Relaxed structures: amorphous SiO2/HfO2 with an oxide layer of 50% Po and 50% Y

Each slab has the added oxide between SiO2 below and HfO2 above. Learned potentials melted, quenched and relaxed it. DFT then relaxed only its middle, for up to 12 steps.

A slab (Hf24O110Po4Si24Y4), relaxed in r2SCAN:
166
Lattice="10.5 0 0 0 10.5 0 0 0 30" pbc="T T F"
O 3.506 0.895 5.418
O 6.03 0.002 5.545
O 8.492 1.073 5.646
O 0.724 1.404 5.568
O 3.828 8.836 5.857
Si 4.524 10.298 6.081
Si 2.151 1.126 6.301
Si 9.848 1.529 6.425
O 1.508 7.546 6.418
Si 7.138 0.727 6.491
O 4.62 3.964 6.53
O 7.426 4.479 6.474
O 1.972 4.996 6.627
O 9.909 5.659 6.708
O 9.697 3.078 6.832
Si 2.565 8.672 6.901
O 1.912 10.171 7.022
O 6.497 2.115 7.061
Si 6.124 3.7 7.133
Si 0.924 6.165 7.092
O 2.488 2.455 7.197
Si 3.104 3.962 7.197
Si 8.919 4.444 7.18
O 4.598 0.019 7.719
O 9.974 0.565 7.738
O 7.571 10.186 7.674
O 3.237 8.404 8.375
Si 8.942 10.105 8.556
O 6.092 4.233 8.676
O 3.309 4.565 8.662
O 0.801 6.593 8.661
O 8.658 4.427 8.798
O 9.435 8.549 8.791
Si 4.135 9.627 9.004
O 5.528 8.881 9.437
Si 7.304 4.854 9.598
O 7.026 6.455 9.643
Si 10.393 7.556 9.699
O 4.485 6.581 9.825
O 8.516 0.12 10.018
O 3.439 0.01 10.127
Si 3.846 5.152 10.073
Si 5.816 7.453 10.125
O 10.09 2.11 10.258
Po 0.973 3.593 10.58
O 0.751 8.662 10.585
O 9.666 6.553 10.684
O 7.477 4.117 11.029
Si 9.257 1.037 11.088
O 2.214 2.095 11.208
O 4.711 4.301 11.184
O 2.627 5.304 11.233
Si 2.98 0.704 11.53
O 6.059 7.834 11.654
O 8.181 1.732 12.079
Si 0.656 9.288 12.091
O 10.07 0.098 12.157
O 0.265 4.096 12.276
O 2.057 10.113 12.335
O 4.266 1.017 12.413
Si 7.477 3.205 12.37
Si 3.792 4.898 12.491
Y 9.406 5.871 12.741
O 6.058 2.867 13.048
O 4.528 6.237 13.038
Si 5.966 7.013 13.053
O 7.215 6.059 13.216
O 0.191 8.219 13.181
O 8.515 3.805 13.443
O 6.398 0.357 13.649
Si 5.234 1.543 13.613
O 3.245 4.067 13.695
O 5.895 8.187 14.189
Y 9.079 0.971 14.322
O 8.323 9.399 14.492
Si 6.695 9.535 14.56
O 9.535 6.262 14.82
O 4.467 1.838 14.962
Hf 9.945 8.081 15.322
O 0.262 10.386 15.342
O 7.919 2.255 15.538
Po 7.769 4.274 15.538
Y 3.428 3.678 15.864
Po 2.245 10.365 15.861
O 6.269 10.007 16.022
O 1.323 7.77 16.09
O 1.319 4.183 16.347
O 5.779 4.55 16.392
O 2.277 1.705 16.615
O 9.163 4.065 17.024
O 9 7.949 16.997
Si 0.181 4.455 17.383
O 3.478 5.473 17.527
O 4.938 7.882 17.561
O 2.267 9.664 17.706
Hf 5.365 5.972 17.825
Hf 5.933 9.534 17.826
Po 1.914 7.409 17.998
O 0.216 5.924 18.157
O 7.414 5.937 18.557
O 4.553 0.209 18.706
O 7.227 0.702 18.846
Y 1.979 1.877 18.836
O 0.297 3.473 18.771
O 0.047 0.762 18.869
O 3.929 3.029 18.948
Hf 8.911 7.364 18.907
O 7.324 8.649 18.942
O 7.26 3.203 19.042
O 0.298 8.333 19.034
Hf 8.979 1.926 19.361
Hf 5.621 1.978 19.474
O 5.291 5.589 19.819
O 2.104 5.746 20.167
Hf 7.309 4.764 20.28
Hf 3.666 4.497 20.416
O 9.147 5.829 20.403
Hf 0.405 9.852 20.399
O 2.171 0.527 20.451
Hf 0.391 4.759 20.465
Hf 3.839 9.817 20.559
Hf 7.321 9.883 20.571
O 8.989 0.616 20.813
O 1.976 3.296 20.892
O 9.125 3.318 20.856
O 2.193 8.608 20.898
O 5.516 8.649 20.905
O 9.029 8.577 20.852
O 5.588 0.706 20.967
O 5.569 3.396 20.969
O 0.325 4.501 22.561
O 3.81 4.502 22.561
O 7.315 4.5 22.556
O 3.819 9.75 22.568
O 0.324 9.752 22.564
O 7.322 9.751 22.57
O 0.324 1.974 22.763
O 3.822 1.974 22.761
O 7.326 1.975 22.758
O 0.318 7.226 22.756
O 3.817 7.225 22.762
O 7.319 7.225 22.753
Hf 2.072 3.092 23.049
Hf 5.572 3.091 23.042
Hf 9.075 3.089 23.045
Hf 2.068 8.342 23.049
Hf 9.07 8.342 23.048
Hf 5.569 8.342 23.052
Hf 0.318 5.756 24.146
Hf 3.815 5.753 24.146
Hf 7.317 5.755 24.141
Hf 0.324 0.503 24.152
Hf 3.823 0.505 24.152
Hf 7.325 0.508 24.152
O 2.069 4.462 24.523
O 5.565 4.462 24.511
O 9.069 4.464 24.512
O 2.071 9.711 24.524
O 5.572 9.712 24.525
O 9.077 9.712 24.522
O 2.075 1.654 24.579
O 5.576 1.654 24.572
O 9.073 1.655 24.579
O 2.064 6.905 24.576
O 5.57 6.902 24.574
O 9.065 6.904 24.573

A slab (Hf24O110Po4Si24Y4), relaxed in r2SCAN:
166
Lattice="10.5 0 0 0 10.5 0 0 0 29" pbc="T T F"
O 4.682 3.587 5.071
O 5.248 6.187 5.149
O 3.889 1.062 5.155
O 7.399 4.626 5.183
O 4.439 8.883 5.245
O 2.062 2.992 5.508
O 0.279 1.008 5.588
Si 5.783 4.693 5.567
Si 3.622 2.554 5.794
O 9.86 3.636 5.759
O 8.658 9.953 5.844
O 9.553 6.292 5.917
Si 5.192 7.603 5.943
Si 4.602 10.347 5.953
O 6.201 0.14 6.12
Si 0.587 2.57 6.08
Si 8.778 4.847 6.084
O 6.732 8.081 6.22
O 0.325 8.695 6.355
Si 10.162 10.208 6.385
Si 7.301 9.563 6.623
Si 10.303 7.266 7.009
O 5.727 4.439 7.159
O 4.367 7.405 7.314
O 3.867 2.398 7.414
O 4.069 10.345 7.498
O 8.222 4.952 7.63
O 1.017 6.368 7.625
O 0.714 2.523 7.696
O 10.142 0.188 7.939
O 7.586 9.566 8.226
Si 6.739 4.906 8.317
O 9.318 7.638 8.253
Si 4.22 1.172 8.44
Si 10.347 1.604 8.707
O 8.748 2.076 8.771
Si 4.479 6.776 8.787
O 5.843 1.436 8.862
O 5.895 6.055 8.989
O 3.152 5.863 9.068
Si 1.538 6.137 9.135
Si 8.46 8.633 9.222
Si 7.24 2.171 9.443
O 6.848 3.749 9.44
O 3.457 0.885 9.829
O 0.569 5.016 9.809
O 7.362 7.763 9.965
O 4.669 7.881 9.995
O 0.59 1.52 10.089
O 1.361 7.447 10.103
O 9.231 9.39 10.455
Si 6.063 7.975 10.906
O 7.486 1.649 10.953
O 2.468 3.179 11.069
Si 10.329 4.985 11.28
O 8.82 5.555 11.254
Po 2.575 10.169 11.305
Si 1.106 2.42 11.359
O 6.056 9.41 11.608
O 10.424 3.449 11.804
Si 1.386 7.399 11.755
O 6.317 6.686 11.918
Po 5.917 1.007 12.142
Si 9.398 9.093 12.077
O 0.773 5.968 12.218
O 0.501 8.709 12.192
O 1.333 1.091 12.322
O 2.863 7.728 12.258
Si 7.878 6.339 12.387
Po 3.694 4.293 12.537
O 8.585 7.8 12.567
O 3.772 0.253 12.718
O 5.227 3.02 13.057
O 9.116 10.339 13.054
O 7.903 5.419 13.678
O 6.882 0.93 13.877
O 2.677 3.228 13.862
O 4.21 5.414 14.248
Y 3.898 7.643 14.334
Si 8.329 0.335 14.432
Y 2.253 1.042 14.463
O 2.476 9.349 14.578
O 5.765 8.463 14.651
O 9.006 1.529 15.272
Y 4.675 3.486 15.347
O 8.021 9.554 15.369
Po 8.21 4.945 15.733
O 0.733 0.349 15.849
Si 6.85 8.497 15.808
O 10.122 5.227 15.859
O 3.513 1.829 16.069
O 7.49 6.959 16.066
O 0.07 7.783 16.178
Hf 1.572 8.95 16.291
O 3.115 7.5 16.38
O 6.182 2.957 16.682
Hf 10.091 1.498 17.09
O 6.257 8.812 17.307
O 8.756 2.911 17.659
Hf 10.392 6.492 17.677
O 2.228 10.196 17.801
O 8.669 0.337 17.882
O 1.328 2.339 17.921
O 1.681 5.257 17.884
O 8.552 5.405 17.893
O 5.03 5.614 17.918
O 5.185 0.71 18.044
Hf 3.238 1.451 18.013
Hf 6.998 1.714 18.009
Hf 3.223 6.618 18.197
Y 7.007 6.935 18.345
O 1.394 7.763 18.485
O 9.113 7.879 18.57
O 3.548 3.092 19.161
O 3.818 8.262 19.265
O 6.789 3.064 19.435
Hf 1.476 3.935 19.444
Hf 5.331 9.65 19.407
Hf 8.725 4.084 19.495
Hf 5.158 4.353 19.525
Hf 8.641 9.546 19.488
Hf 1.905 9.353 19.58
O 10.408 5.473 19.805
O 7.005 0.434 19.892
O 10.302 2.948 19.867
O 6.86 8.44 19.856
O 0.059 10.254 19.858
O 3.427 0.289 19.959
O 3.413 5.524 19.996
O 6.901 5.491 20.014
O 1.692 4.362 21.605
O 5.191 4.361 21.605
O 8.686 4.363 21.608
O 1.702 9.612 21.601
O 5.203 9.611 21.606
O 8.697 9.614 21.602
O 1.694 1.641 21.795
O 5.196 1.64 21.802
O 8.695 1.644 21.799
O 1.696 6.89 21.799
O 5.198 6.891 21.801
O 8.697 6.891 21.8
Hf 3.445 0.527 22.085
Hf 6.946 0.527 22.088
Hf 10.444 0.528 22.081
Hf 3.446 5.777 22.086
Hf 6.945 5.776 22.089
Hf 10.445 5.777 22.088
Hf 1.692 3.113 23.188
Hf 5.192 3.115 23.19
Hf 8.692 3.113 23.192
Hf 1.699 8.365 23.187
Hf 5.2 8.364 23.192
Hf 8.699 8.364 23.189
O 3.44 1.969 23.611
O 6.944 1.966 23.616
O 10.444 1.966 23.612
O 3.441 4.412 23.563
O 6.935 4.409 23.566
O 10.437 4.409 23.562
O 3.447 7.221 23.611
O 6.949 7.217 23.616
O 10.449 7.218 23.615
O 3.45 9.663 23.562
O 6.951 9.66 23.564
O 10.448 9.66 23.554

A slab (Hf24O110Po4Si24Y4), relaxed in r2SCAN:
166
Lattice="10.5 0 0 0 10.5 0 0 0 30" pbc="T T F"
O 6.337 0.711 5.547
O 6.951 3.549 5.477
O 4.456 2.57 5.848
O 8.089 6.135 5.803
O 9.718 8.455 5.859
Si 6.037 2.273 5.988
O 7.079 8.586 6.029
O 1.895 8.942 6.011
O 0.237 0.528 6.154
Si 7.242 4.876 6.449
Si 8.378 7.651 6.394
O 2.039 2.406 6.484
O 3.613 6.975 6.538
Si 0.393 9.435 6.453
O 4.548 9.423 6.518
Si 6.135 9.835 6.468
O 5.799 5.492 6.843
Si 3.227 8.515 6.866
O 9.952 2.892 6.975
Si 0.662 1.818 7.06
Si 3.451 2.865 7.103
O 3.433 4.455 7.385
Si 4.321 5.8 7.409
O 6.229 2.314 7.586
O 8.01 4.345 7.794
O 8.595 7.397 7.982
O 6.647 10.227 7.965
O 0.296 9.447 8.066
Si 8.977 3.139 8.258
O 2.76 8.645 8.44
O 3.767 2.085 8.52
Si 6.831 1.205 8.586
O 0.946 1.65 8.671
O 8.358 1.677 8.689
O 4.397 6.359 8.905
Si 1.286 8.733 9.127
O 0.512 7.299 9.304
Si 9.354 7.643 9.432
O 9.833 3.478 9.597
O 5.953 1.366 9.916
Si 4.341 1.527 9.957
Si 0.4 2.316 10.044
O 9.336 9.141 10.119
O 8.468 6.69 10.398
O 3.812 0.092 10.479
Si 4.309 6.409 10.494
O 1.627 9.315 10.605
O 1.534 3.157 10.846
O 10.308 1.121 10.937
O 3.291 5.228 10.982
O 5.813 6.07 10.953
O 3.808 7.86 10.99
O 4.071 2.652 11.095
Si 3.13 9.328 11.293
Si 9.492 10.248 11.34
Si 7.204 6.752 11.424
Si 2.937 3.73 11.48
O 7.946 0.278 11.609
O 6.813 8.273 11.783
O 7.665 5.794 12.619
O 10.01 9.65 12.709
O 3.234 9.546 12.881
Po 6.875 9.889 13.049
O 2.691 3.767 13.076
Po 0.597 4.395 13.575
O 7.642 3.331 13.691
Si 7.864 4.943 13.932
O 7.743 8.529 14.3
O 8.069 0.785 14.386
Po 2.682 1.451 14.364
O 9.378 5.157 14.448
O 0.478 2.586 14.468
O 0.499 7.659 14.697
Y 9.949 9.54 14.842
O 4.473 0.554 14.933
Si 7.776 2.264 14.929
O 6.895 5.411 15.142
Y 3.325 8.838 15.091
O 1.627 10.414 15.113
O 1.421 5.142 15.201
Si 0.968 6.63 15.823
O 6.391 2.426 15.869
O 8.795 2.958 16.04
O 5.089 7.592 16.001
Hf 7.012 7.843 16.106
O 2.456 2.359 16.195
O 2.424 7.215 16.255
O 6.828 9.874 16.453
Hf 0.278 2.288 16.609
O 8.996 8.531 16.724
O 9.834 0.545 16.761
Hf 5.453 0.685 16.766
Hf 7.07 4.301 16.88
O 0.024 6.383 17.104
O 3.97 9.714 17.098
O 7.572 6.203 17.396
O 5.296 4.534 17.791
Y 3.784 6.677 17.825
Hf 8.504 10.186 18.071
O 0.647 3.356 18.204
Hf 9.125 7.154 18.285
O 6.93 1.035 18.387
Y 3.128 3.081 18.36
O 1.791 1.087 18.525
O 4.469 1.317 18.477
O 8.164 3.852 18.536
O 7.263 8.452 18.492
O 2.553 5.115 18.669
O 2.398 8.27 18.823
Hf 3.163 10.125 18.869
O 9.856 8.961 19.186
O 9.352 1.347 19.303
Si 8.734 2.847 19.666
O 4.973 6.727 19.736
O 10.263 6.419 19.791
Hf 1.046 4.866 20.029
Po 5.997 4.868 19.999
Hf 5.891 1.202 20.126
O 4.765 9.879 20.115
Hf 0.754 1.538 20.178
O 4.851 3.147 20.172
Hf 0.966 8.149 20.212
Hf 6.279 8.327 20.232
O 10.007 3.37 20.519
O 2.08 3.02 20.559
O 1.775 10.133 20.627
O 7.433 2.744 20.651
O 7.452 6.709 20.678
O 7.288 10.123 20.675
O 2.054 6.519 20.782
O 0.895 1.322 22.311
O 6.144 1.323 22.318
O 0.895 4.823 22.312
O 6.144 4.822 22.318
O 0.896 8.322 22.313
O 6.146 8.322 22.317
O 3.422 1.317 22.513
O 8.671 1.318 22.513
O 3.423 4.818 22.511
O 8.671 4.819 22.512
O 3.424 8.318 22.509
O 8.673 8.317 22.514
Hf 2.31 3.068 22.796
Hf 7.559 3.068 22.802
Hf 2.31 6.568 22.796
Hf 7.559 6.568 22.802
Hf 2.311 10.067 22.797
Hf 7.56 10.067 22.802
Hf 4.895 1.316 23.902
Hf 10.148 1.317 23.897
Hf 4.894 4.817 23.902
Hf 10.147 4.817 23.898
Hf 4.895 8.316 23.901
Hf 10.148 8.316 23.899
O 0.942 3.069 24.268
O 3.75 3.068 24.324
O 6.191 3.069 24.276
O 9.002 3.068 24.324
O 0.943 6.57 24.27
O 3.749 6.567 24.323
O 6.191 6.571 24.276
O 9.002 6.567 24.326
O 0.942 10.071 24.27
O 3.75 10.067 24.324
O 6.191 10.069 24.274
O 9.002 10.067 24.325

A slab (Hf24O110Po4Si24Y4), relaxed in r2SCAN:
166
Lattice="10.5 0 0 0 10.5 0 0 0 30" pbc="T T F"
O 7.549 8.555 5.449
O 9.002 6.321 5.63
O 10.416 8.448 5.585
O 5.518 10.246 5.793
O 6.22 2.295 5.98
Si 8.935 7.883 5.99
O 3.552 1.296 6.09
O 8.865 1.651 6.173
O 2.024 6.709 6.242
O 2.268 9.375 6.202
O 0.997 1.225 6.319
O 8.237 4.099 6.44
O 0.493 4.634 6.388
Si 5.123 1.172 6.47
Si 1.264 8.144 6.489
Si 6.49 9.203 6.527
Si 2.34 0.419 6.724
Si 7.66 2.62 6.692
Si 9.44 5.14 6.658
Si 10.136 1.412 7.143
Si 1.809 5.321 7.109
O 3.163 4.462 7.411
O 5.609 8.139 7.383
O 8.773 8.165 7.598
O 7.305 10.165 7.576
O 9.89 0.076 8.022
O 0.75 8.021 8.038
O 5.156 1.197 8.108
O 9.471 5.821 8.136
O 10.246 2.674 8.172
O 2.434 0.303 8.334
O 7.465 2.416 8.296
Si 8.641 9.618 8.3
O 1.423 5.681 8.662
O 5.323 3.706 8.808
Si 4.047 4.688 8.803
O 4.529 6.225 8.814
Si 0.167 6.698 8.834
Si 5.025 7.752 8.859
Si 6.013 2.256 9.005
O 3.753 8.69 9.275
Si 1.846 0.463 9.84
Si 10.155 2.496 9.812
O 8.526 9.3 9.841
O 6.175 8.156 9.925
O 1.155 1.896 10.154
O 3.38 4.431 10.264
O 10.205 7.056 10.301
O 8.978 1.528 10.408
O 6.3 1.79 10.501
O 10.048 3.963 10.46
O 0.718 9.945 10.507
O 3.127 0.166 10.801
Si 7.336 8.814 10.821
Si 3.617 9.086 10.884
Si 7.622 1.287 11.327
O 2.295 8.118 11.343
Si 9.444 7.077 11.711
O 7.917 7.55 11.655
O 7.211 10.201 11.673
Si 3.034 4.759 11.829
O 1.463 5.241 11.817
Si 1.063 9.079 11.832
Si 0.055 4.474 11.926
O 4.601 8.861 12.1
O 9.47 5.621 12.395
O 10.296 8.247 12.489
O 7.743 2.078 12.688
O 3.13 3.374 12.715
O 3.863 5.849 12.655
O 0.136 3.222 12.909
O 1.695 9.718 13.177
Po 1.812 1.754 13.366
Y 3.184 7.681 13.598
O 10.228 0.796 13.912
O 6.927 8.099 14.093
O 3.734 1.426 14.439
Po 8.924 2.239 14.446
Po 6.013 9.886 14.447
O 5.982 4.356 14.565
Hf 7.068 6.147 14.649
Y 0.076 9.186 14.851
Po 4.157 3.509 15.026
O 1.577 2.659 15.149
O 1.526 7.415 15.059
O 4.362 8.733 15.107
O 7.692 0.841 15.169
O 8.81 6.104 15.338
O 8.957 9.218 16.287
O 1.577 9.69 16.284
O 5.038 2.274 16.398
O 6.477 6.617 16.39
O 9.71 1.883 16.518
O 6.072 9.913 16.472
O 3.709 6.508 16.651
Y 3.377 0.328 16.772
Hf 2.015 7.791 16.991
Hf 1.026 2.802 17.147
O 2.864 3.88 17.156
Hf 5.287 8.04 17.19
Hf 8.418 0.443 17.272
Y 8.598 7.313 17.262
O 3.572 8.924 17.796
Si 5.569 2.22 17.939
O 0.199 7.612 17.887
O 1.72 1.275 18.095
O 7.105 1.793 18.053
Hf 3.664 5.41 18.277
O 6.95 8.428 18.354
O 4.658 1.029 18.546
O 0.222 3.959 18.469
O 9.692 0.156 18.724
O 5.306 3.695 18.685
O 5.179 6.696 18.85
O 2.17 6.478 18.881
O 8.689 6.887 19.588
Hf 0.861 0.277 19.826
O 8.271 3.64 19.919
Hf 0.213 7.149 19.88
Hf 6.697 7.35 20.08
O 2.804 10.392 20.158
Hf 10.152 3.707 20.346
Hf 4.654 0.145 20.439
Hf 6.45 3.653 20.408
O 0.567 8.907 20.682
O 0.564 1.985 20.801
O 5.81 9.013 20.805
O 5.745 1.852 20.893
O 0.503 5.42 20.865
O 6.17 5.519 20.892
O 4.484 0.207 22.527
O 9.735 0.206 22.519
O 4.479 3.711 22.529
O 9.732 3.714 22.52
O 4.481 7.208 22.529
O 9.732 7.206 22.519
O 1.762 0.203 22.718
O 7.009 0.205 22.72
O 1.759 3.702 22.721
O 7.006 3.706 22.724
O 1.759 7.202 22.723
O 7.008 7.205 22.725
Hf 0.649 1.952 23.003
Hf 5.896 1.955 23.013
Hf 0.646 5.453 23.006
Hf 5.894 5.456 23.014
Hf 0.649 8.951 23.004
Hf 5.897 8.956 23.012
Hf 3.232 0.201 24.111
Hf 8.485 0.204 24.105
Hf 3.23 3.701 24.113
Hf 8.484 3.706 24.107
Hf 3.231 7.201 24.113
Hf 8.485 7.204 24.108
O 2.085 1.95 24.535
O 4.527 1.955 24.485
O 7.34 1.954 24.534
O 9.779 1.957 24.473
O 2.084 5.45 24.536
O 4.525 5.456 24.488
O 7.337 5.455 24.538
O 9.778 5.458 24.48
O 2.085 8.954 24.535
O 4.527 8.954 24.484
O 7.339 8.957 24.535
O 9.779 8.954 24.475

A slab (Hf24O110Po4Si24Y4), relaxed in r2SCAN:
166
Lattice="10.5 0 0 0 10.5 0 0 0 30" pbc="T T F"
O 6.747 2.186 5.546
O 5.884 4.93 5.46
O 7.482 9.965 5.612
O 4.007 6.961 5.744
O 6.456 7.503 5.758
O 4.28 2.982 5.909
O 2.395 1.121 6.028
O 2.08 8.963 5.952
Si 5.82 3.424 6.115
O 1.711 3.65 6.112
O 1.597 6.34 6.081
Si 5.43 6.338 6.187
Si 7.099 0.85 6.412
Si 2.645 7.499 6.434
Si 7.484 8.54 6.424
Si 2.865 2.581 6.549
O 9.919 5.189 6.531
O 8.898 7.745 6.47
Si 1.023 4.974 6.723
Si 1.762 10.338 6.783
O 0.201 0.15 7.112
O 5.765 0.5 7.312
O 8.332 1.097 7.432
Si 9.241 6.435 7.361
O 6.34 3.605 7.656
O 5.428 6.012 7.802
O 2.886 7.628 8.038
O 7.07 8.876 7.972
O 3.097 2.569 8.148
O 7.943 5.783 8.052
Si 9.657 0.679 8.242
O 2.472 10.2 8.226
O 1.308 4.886 8.325
Si 6.574 5.019 8.439
O 10.321 6.966 8.482
Si 6.027 9.979 8.562
O 10.076 2.051 9.037
Si 3.154 8.936 8.96
O 4.735 9.194 9.09
Si 0.519 5.826 9.387
O 9.478 10.028 9.412
Si 3.139 2.383 9.735
O 6.64 0.265 9.844
O 6.495 4.845 10.008
O 4.365 1.41 10.098
O 9.709 5.218 10.135
O 1.781 1.752 10.352
O 3.46 3.832 10.427
O 1.55 6.231 10.55
O 2.694 8.681 10.453
Si 0.201 2.028 10.562
Si 5.743 1.127 10.885
Si 9.55 9.934 11.074
O 6.562 2.486 11.234
Si 6.654 4.078 11.405
O 9.876 0.986 11.474
O 0.066 3.327 11.511
O 0.444 9.212 11.529
Si 9.666 4.65 11.642
Si 1.977 8.948 11.859
Si 3.755 3.978 12.015
O 8.104 4.457 12.041
O 8.38 9.321 11.955
O 5.44 0.352 12.248
O 5.316 4.576 12.24
Si 1.562 6.142 12.165
O 2.857 5.238 12.615
O 0.075 5.62 12.622
O 2.864 10.014 12.681
O 3.481 2.649 12.786
O 1.986 7.576 12.764
Si 4.407 10.08 13.25
O 5.092 8.622 13.402
Y 7.421 8.693 13.826
O 6.97 6.481 13.93
Y 4.824 6.341 13.95
O 4.244 0.513 14.596
O 8.924 3.916 14.666
Y 2.952 2.483 14.857
O 0.818 2.222 15.04
O 4.351 4.385 15.049
Po 9.368 2.021 15.152
O 9.033 7.61 15.15
Hf 8.206 5.647 15.302
O 7.007 10.229 15.327
O 4.857 7.292 15.799
O 1.681 6.788 16.072
Po 5.441 0.497 16.458
O 6.586 2.24 16.596
O 6.871 5.148 16.62
O 4.058 2.231 16.709
Hf 5.128 3.986 16.848
Po 10.423 7.577 16.801
O 9.501 5.799 16.975
Hf 3.423 7.24 16.994
O 9.202 2.049 17.111
O 3.04 9.161 17.304
O 3.732 5.202 17.743
Hf 7.711 2.191 18.497
O 9.15 7.682 18.747
O 6.175 0.662 18.782
O 6.21 3.802 18.78
O 0.957 0.011 18.884
Y 7.865 5.617 18.87
O 1.231 7.304 18.897
O 1.194 4.176 19.012
O 6.483 7.415 19.027
O 3.703 7.399 19.148
Hf 2.385 9.19 19.194
Po 7.735 9.227 19.348
O 8.817 3.585 19.379
Hf 2.469 5.589 19.398
O 8.729 0.777 19.565
O 4.051 2.315 20.347
O 3.877 9.73 20.326
Hf 10.47 0.362 20.525
Hf 10.447 4.001 20.492
Hf 5.204 7.24 20.54
Hf 5.138 0.708 20.579
Hf 5.309 3.824 20.619
O 9.278 5.77 20.574
Hf 10.367 7.407 20.553
O 4.001 5.41 20.666
O 9.145 9.093 20.854
O 0.72 2.163 21.016
O 6.489 5.662 20.987
O 1.217 9.095 21.037
O 6.392 9.175 20.984
O 6.576 2.216 21.078
O 1.264 5.749 21.083
O 0.051 0.438 22.696
O 5.303 0.435 22.698
O 0.048 3.925 22.706
O 5.299 3.924 22.7
O 0.05 7.424 22.695
O 5.301 7.425 22.693
O 2.576 0.428 22.887
O 7.826 0.431 22.894
O 2.572 3.924 22.9
O 7.824 3.928 22.903
O 2.572 7.422 22.884
O 7.823 7.429 22.891
Hf 1.456 2.175 23.186
Hf 6.708 2.179 23.188
Hf 1.456 5.672 23.185
Hf 6.708 5.677 23.183
Hf 1.46 9.175 23.173
Hf 6.711 9.18 23.181
Hf 4.042 0.425 24.277
Hf 9.296 0.429 24.281
Hf 4.043 3.923 24.283
Hf 9.292 3.927 24.289
Hf 4.041 7.422 24.273
Hf 9.292 7.428 24.278
O 5.332 5.676 24.649
O 0.084 9.18 24.64
O 5.332 9.176 24.645
O 0.084 2.175 24.66
O 2.893 2.171 24.712
O 5.332 2.177 24.657
O 8.144 2.178 24.716
O 0.083 5.68 24.657
O 2.894 5.678 24.709
O 8.142 5.683 24.711
O 2.893 9.173 24.698
O 8.145 9.178 24.709
